Relaxed structures: P63mc AlN(10-10) on P21/c Ba2Bi2O5(100)

6 cells of AlN(10-10) on 2 of Ba2Bi2O5(100), with [1-210] along [001]; the film is strained by +1.1% and −2.1% in the plane and +0.4% along its normal. The learned potential PET-MAD placed the film on the substrate, for up to three pairs of terminations. DFT then relaxed up to 6 Å on each side of the interface, with the rest of the substrate held and the rest of the film rigid, and the same atoms of each slab alone.

The interface (84 Al, 24 Ba, 24 Bi, 84 N and 60 O atoms), relaxed in r2SCAN+rVV10:
276
Lattice="6.07 0 0 0 15.0854 0 0 0 53.76" pbc="T T F"
O 1.808 7.07 7.035
O 1.808 14.613 7.035
Bi 3.832 6.726 7.438
Bi 3.832 14.269 7.438
Bi 0.989 4.938 7.592
Bi 0.989 12.48 7.592
O 2.834 5.28 8.709
O 2.834 12.822 8.709
O 3.894 0.671 8.854
O 0.872 3.204 8.871
O 3.894 8.213 8.854
O 0.872 10.746 8.871
O 5.75 5.82 8.954
O 5.75 13.362 8.954
Ba 1.098 0.698 9.227
Ba 1.098 8.241 9.227
Ba 4.253 3.173 9.362
Ba 4.253 10.716 9.362
Ba 1.202 4.371 11.215
Ba 4.247 6.971 11.177
Ba 1.202 11.913 11.215
Ba 4.247 14.514 11.177
O 5.733 1.787 11.592
O 2.715 2.033 11.63
O 4.399 4.449 11.638
O 1.421 6.911 11.583
O 5.733 9.329 11.592
O 2.715 9.575 11.63
O 4.399 11.992 11.638
O 1.421 14.454 11.583
Bi 1.514 0.923 12.946
Bi 4.549 2.849 12.946
Bi 1.514 8.466 12.946
Bi 4.549 10.391 12.946
O 3.368 0 13.863
O 0.333 3.771 13.863
O 3.368 7.543 13.863
O 0.333 11.314 13.863
Bi 2.187 4.694 14.779
Bi 5.221 6.62 14.779
Bi 2.187 12.237 14.779
Bi 5.221 14.163 14.779
O 5.338 0.665 16.102
O 2.303 3.107 16.102
O 4.019 5.541 16.121
O 0.984 5.773 16.121
O 5.338 8.207 16.102
O 2.303 10.649 16.102
O 4.019 13.084 16.121
O 0.984 13.316 16.121
Ba 2.496 0.582 16.507
Ba 5.531 3.19 16.507
Ba 2.496 8.124 16.507
Ba 5.531 10.732 16.507
Ba 2.555 4.353 18.432
Ba 5.59 6.961 18.432
Ba 2.555 11.896 18.432
Ba 5.59 14.504 18.432
O 1.033 1.77 18.819
O 4.068 2.001 18.819
O 5.784 4.436 18.837
O 2.748 6.878 18.837
O 1.033 9.313 18.819
O 4.068 9.544 18.819
O 5.784 11.979 18.837
O 2.748 14.421 18.837
Bi 2.865 0.923 20.16
Bi 5.9 2.849 20.16
Bi 2.865 8.466 20.16
Bi 5.9 10.391 20.16
O 4.719 0 21.077
O 1.684 3.771 21.077
O 4.719 7.543 21.077
O 1.684 11.314 21.077
Bi 3.538 4.694 21.993
Bi 0.503 6.62 21.993
Bi 3.538 12.237 21.993
Bi 0.503 14.163 21.993
O 3.828 3.071 23.226
O 5.342 5.558 23.302
O 3.623 10.649 23.317
O 5.367 13.046 23.273
O 2.336 13.349 23.289
O 0.575 0.611 23.43
O 2.304 5.619 23.42
O 0.697 8.137 23.352
Ba 3.809 0.532 23.637
Ba 0.78 3.197 23.646
Ba 0.781 10.689 23.637
Ba 3.808 8.101 23.782
Ba 3.783 4.406 25.578
Ba 3.925 11.906 25.665
Ba 0.73 6.817 25.777
Ba 0.877 14.48 25.805
O 2.962 1.847 25.863
O 5.421 9.617 25.901
O 1.197 12.006 25.851
O 0.171 4.129 26.002
O 4.364 14.44 25.999
O 4.078 6.842 26.082
O 2.218 9.11 26.11
Bi 1.005 10.466 27.208
Bi 3.843 0.746 27.391
Bi 3.978 8.597 27.385
Bi 1.096 3.344 27.775
O 5.935 1.151 27.906
O 3.153 10.918 27.961
O 1.416 5.643 28.261
Al 6.024 0.505 29.656
N 2.935 3.707 29.684
N 6.049 3.743 29.679
Al 2.791 5.549 29.669
Al 0.1 5.623 29.687
N 2.962 8.736 29.738
N 5.99 8.725 29.711
Al 3.019 10.599 29.706
N 2.979 13.795 29.726
N 6.018 13.779 29.662
Al 6.016 10.499 30.007
Al 2.968 0.439 30.087
N 4.482 6.183 30.393
Al 4.477 3.124 30.501
Al 1.44 13.159 30.5
Al 4.524 13.166 30.503
N 1.422 1.228 30.612
N 4.528 1.224 30.595
Al 1.457 8.137 30.586
Al 4.471 8.093 30.559
N 1.492 11.252 30.599
N 4.499 11.262 30.629
Al 1.482 3.113 30.672
N 1.458 6.266 30.751
N 4.503 3.711 32.333
Al 4.491 5.609 32.316
Al 1.432 0.56 32.426
Al 4.526 0.573 32.408
N 1.46 3.717 32.427
N 4.492 8.715 32.376
N 1.456 8.755 32.402
Al 1.484 10.642 32.417
Al 4.484 10.625 32.417
N 1.458 13.76 32.37
N 4.503 13.771 32.367
Al 1.46 5.618 32.459
N 2.981 1.195 33.289
N 6.012 1.212 33.319
Al 2.996 3.103 33.294
Al 6 3.112 33.3
N 3.003 6.22 33.304
N 5.984 6.22 33.303
Al 2.975 8.125 33.295
Al 6.01 8.127 33.296
N 6.015 11.248 33.302
N 2.987 11.263 33.316
Al 2.985 13.169 33.279
Al 6.012 13.153 33.282
Al 2.981 0.584 35.089
Al 6.016 0.584 35.089
N 2.981 3.711 35.082
N 6.016 3.711 35.082
Al 2.981 5.612 35.089
Al 6.016 5.612 35.089
N 2.981 8.739 35.082
N 6.016 8.739 35.082
Al 2.981 10.64 35.089
Al 6.016 10.64 35.089
N 2.981 13.768 35.082
N 6.016 13.768 35.082
N 1.464 1.197 36.006
N 4.498 1.197 36.006
Al 1.463 3.098 35.998
Al 4.498 3.098 35.998
N 1.464 6.225 36.006
N 4.498 6.225 36.006
Al 1.463 8.127 35.998
Al 4.498 8.127 35.998
N 1.464 11.254 36.006
N 4.498 11.254 36.006
Al 1.463 13.155 35.998
Al 4.498 13.155 35.998
Al 1.464 0.584 37.787
Al 4.498 0.584 37.787
N 1.463 3.711 37.779
N 4.498 3.711 37.779
Al 1.464 5.612 37.787
Al 4.498 5.612 37.787
N 1.463 8.739 37.779
N 4.498 8.739 37.779
Al 1.464 10.64 37.787
Al 4.498 10.64 37.787
N 1.463 13.768 37.779
N 4.498 13.768 37.779
N 2.981 1.197 38.703
N 6.016 1.197 38.703
Al 2.98 3.098 38.695
Al 6.015 3.098 38.695
N 2.981 6.225 38.703
N 6.016 6.225 38.703
Al 2.98 8.127 38.695
Al 6.015 8.127 38.695
N 2.981 11.254 38.703
N 6.016 11.254 38.703
Al 2.98 13.155 38.695
Al 6.015 13.155 38.695
Al 2.981 0.584 40.484
Al 6.016 0.584 40.484
N 2.981 3.711 40.476
N 6.016 3.711 40.476
Al 2.981 5.612 40.484
Al 6.016 5.612 40.484
N 2.981 8.739 40.476
N 6.016 8.739 40.476
Al 2.981 10.64 40.484
Al 6.016 10.64 40.484
N 2.981 13.768 40.476
N 6.016 13.768 40.476
N 1.464 1.197 41.4
N 4.498 1.197 41.4
Al 1.463 3.098 41.392
Al 4.498 3.098 41.392
N 1.464 6.225 41.4
N 4.498 6.225 41.4
Al 1.463 8.127 41.392
Al 4.498 8.127 41.392
N 1.464 11.254 41.4
N 4.498 11.254 41.4
Al 1.463 13.155 41.392
Al 4.498 13.155 41.392
Al 1.463 0.596 43.187
Al 4.498 0.596 43.187
N 1.462 3.718 43.177
N 4.497 3.718 43.177
Al 1.463 5.624 43.187
Al 4.498 5.624 43.187
N 1.462 8.746 43.177
N 4.497 8.746 43.177
Al 1.463 10.652 43.187
Al 4.498 10.652 43.187
N 1.462 13.775 43.177
N 4.497 13.775 43.177
Al 2.98 3.083 44.047
Al 6.015 3.083 44.047
Al 2.98 8.112 44.047
Al 6.015 8.112 44.047
Al 2.98 13.14 44.047
Al 6.015 13.14 44.047
N 2.98 1.197 44.09
N 6.015 1.197 44.09
N 2.98 6.225 44.09
N 6.015 6.225 44.09
N 2.98 11.254 44.09
N 6.015 11.254 44.09
N 2.98 3.74 45.886
N 6.015 3.74 45.886
N 2.98 8.768 45.886
N 6.015 8.768 45.886
N 2.98 13.797 45.886
N 6.015 13.797 45.886
Al 2.98 0.613 45.954
Al 6.015 0.613 45.954
Al 2.98 5.642 45.954
Al 6.015 5.642 45.954
Al 2.98 10.67 45.954
Al 6.015 10.67 45.954
Al 1.462 2.968 46.538
Al 4.497 2.968 46.538
Al 1.462 7.996 46.538
Al 4.497 7.996 46.538
Al 1.462 13.025 46.538
Al 4.497 13.025 46.538
N 1.461 1.224 46.741
N 4.496 1.224 46.741
N 1.461 6.252 46.741
N 4.496 6.252 46.741
N 1.461 11.281 46.741
N 4.496 11.281 46.741

The strained slab of P63mc AlN(10-10) alone (84 Al and 84 N atoms), relaxed in r2SCAN+rVV10:
168
Lattice="6.07 0 0 0 15.0854 0 0 0 30.24" pbc="T T F"
N 2.994 3.75 6.604
N 6.029 3.75 6.604
N 2.994 8.779 6.604
N 6.029 8.779 6.605
N 2.994 13.807 6.605
N 6.029 13.807 6.605
Al 2.994 0.465 6.816
Al 6.029 0.465 6.816
Al 2.994 5.493 6.816
Al 6.029 5.493 6.816
Al 2.994 10.522 6.816
Al 6.029 10.522 6.816
Al 1.477 3.142 7.393
Al 4.512 3.142 7.393
Al 1.477 8.17 7.393
Al 4.512 8.171 7.393
Al 1.477 13.199 7.393
Al 4.512 13.199 7.393
N 1.477 1.239 7.475
N 4.512 1.239 7.475
N 1.477 6.268 7.475
N 4.512 6.268 7.475
N 1.477 11.296 7.475
N 4.512 11.296 7.475
Al 1.477 0.585 9.304
Al 4.512 0.585 9.304
N 1.477 3.725 9.262
N 4.512 3.725 9.262
Al 1.477 5.614 9.304
Al 4.512 5.614 9.304
N 1.477 8.754 9.262
N 4.512 8.754 9.262
Al 1.477 10.642 9.304
Al 4.512 10.642 9.304
N 1.477 13.782 9.262
N 4.512 13.782 9.262
N 2.995 1.216 10.184
N 6.03 1.216 10.184
Al 2.995 3.124 10.165
Al 6.029 3.124 10.165
N 2.995 6.244 10.184
N 6.03 6.244 10.184
Al 2.994 8.153 10.165
Al 6.029 8.153 10.165
N 2.995 11.273 10.184
N 6.03 11.273 10.184
Al 2.995 13.181 10.165
Al 6.029 13.181 10.165
Al 2.995 0.598 11.97
Al 6.03 0.598 11.97
N 2.995 3.725 11.962
N 6.03 3.725 11.962
Al 2.995 5.626 11.97
Al 6.03 5.626 11.97
N 2.995 8.753 11.962
N 6.03 8.753 11.962
Al 2.995 10.655 11.97
Al 6.03 10.655 11.97
N 2.995 13.782 11.962
N 6.03 13.782 11.962
N 1.478 1.211 12.886
N 4.513 1.211 12.886
Al 1.477 3.112 12.878
Al 4.512 3.112 12.878
N 1.478 6.239 12.886
N 4.513 6.239 12.886
Al 1.477 8.141 12.878
Al 4.512 8.141 12.878
N 1.478 11.268 12.886
N 4.513 11.268 12.886
Al 1.477 13.169 12.878
Al 4.512 13.169 12.878
Al 1.478 0.598 14.667
Al 4.513 0.598 14.667
N 1.478 3.725 14.659
N 4.513 3.725 14.659
Al 1.478 5.626 14.667
Al 4.513 5.626 14.667
N 1.478 8.753 14.659
N 4.513 8.753 14.659
Al 1.478 10.655 14.667
Al 4.513 10.655 14.667
N 1.478 13.782 14.659
N 4.513 13.782 14.659
N 2.995 1.211 15.583
N 6.03 1.211 15.583
Al 2.995 3.112 15.575
Al 6.03 3.112 15.575
N 2.995 6.239 15.583
N 6.03 6.239 15.583
Al 2.995 8.141 15.575
Al 6.03 8.141 15.575
N 2.995 11.268 15.583
N 6.03 11.268 15.583
Al 2.995 13.169 15.575
Al 6.03 13.169 15.575
Al 2.995 0.598 17.364
Al 6.03 0.598 17.364
N 2.995 3.725 17.356
N 6.03 3.725 17.356
Al 2.995 5.626 17.364
Al 6.03 5.626 17.364
N 2.995 8.753 17.356
N 6.03 8.753 17.356
Al 2.995 10.655 17.364
Al 6.03 10.655 17.364
N 2.995 13.782 17.356
N 6.03 13.782 17.356
N 1.478 1.211 18.28
N 4.513 1.211 18.28
Al 1.477 3.112 18.273
Al 4.512 3.112 18.273
N 1.478 6.239 18.28
N 4.513 6.239 18.28
Al 1.477 8.141 18.273
Al 4.512 8.141 18.273
N 1.478 11.268 18.28
N 4.513 11.268 18.28
Al 1.477 13.169 18.273
Al 4.512 13.169 18.273
Al 1.478 0.61 20.067
Al 4.513 0.61 20.067
N 1.477 3.732 20.057
N 4.512 3.732 20.057
Al 1.478 5.638 20.067
Al 4.513 5.638 20.067
N 1.477 8.761 20.057
N 4.512 8.761 20.057
Al 1.478 10.667 20.067
Al 4.513 10.667 20.067
N 1.477 13.789 20.057
N 4.512 13.789 20.057
Al 2.994 3.098 20.927
Al 6.029 3.098 20.927
Al 2.994 8.126 20.927
Al 6.029 8.126 20.927
Al 2.994 13.155 20.927
Al 6.029 13.155 20.927
N 2.995 1.211 20.97
N 6.03 1.211 20.97
N 2.995 6.239 20.97
N 6.03 6.239 20.97
N 2.995 11.268 20.97
N 6.03 11.268 20.97
Al 2.994 0.627 22.834
Al 6.029 0.627 22.834
N 2.994 3.754 22.765
N 6.029 3.754 22.765
Al 2.994 5.656 22.834
Al 6.029 5.656 22.834
N 2.994 8.783 22.765
N 6.029 8.783 22.765
Al 2.994 10.684 22.834
Al 6.029 10.684 22.834
N 2.994 13.811 22.765
N 6.029 13.811 22.765
Al 1.476 2.982 23.419
Al 4.511 2.982 23.419
Al 1.476 8.011 23.419
Al 4.511 8.011 23.419
Al 1.476 13.039 23.419
Al 4.511 13.039 23.419
N 1.476 1.238 23.621
N 4.511 1.238 23.621
N 1.476 6.266 23.621
N 4.511 6.266 23.621
N 1.476 11.295 23.621
N 4.511 11.295 23.621
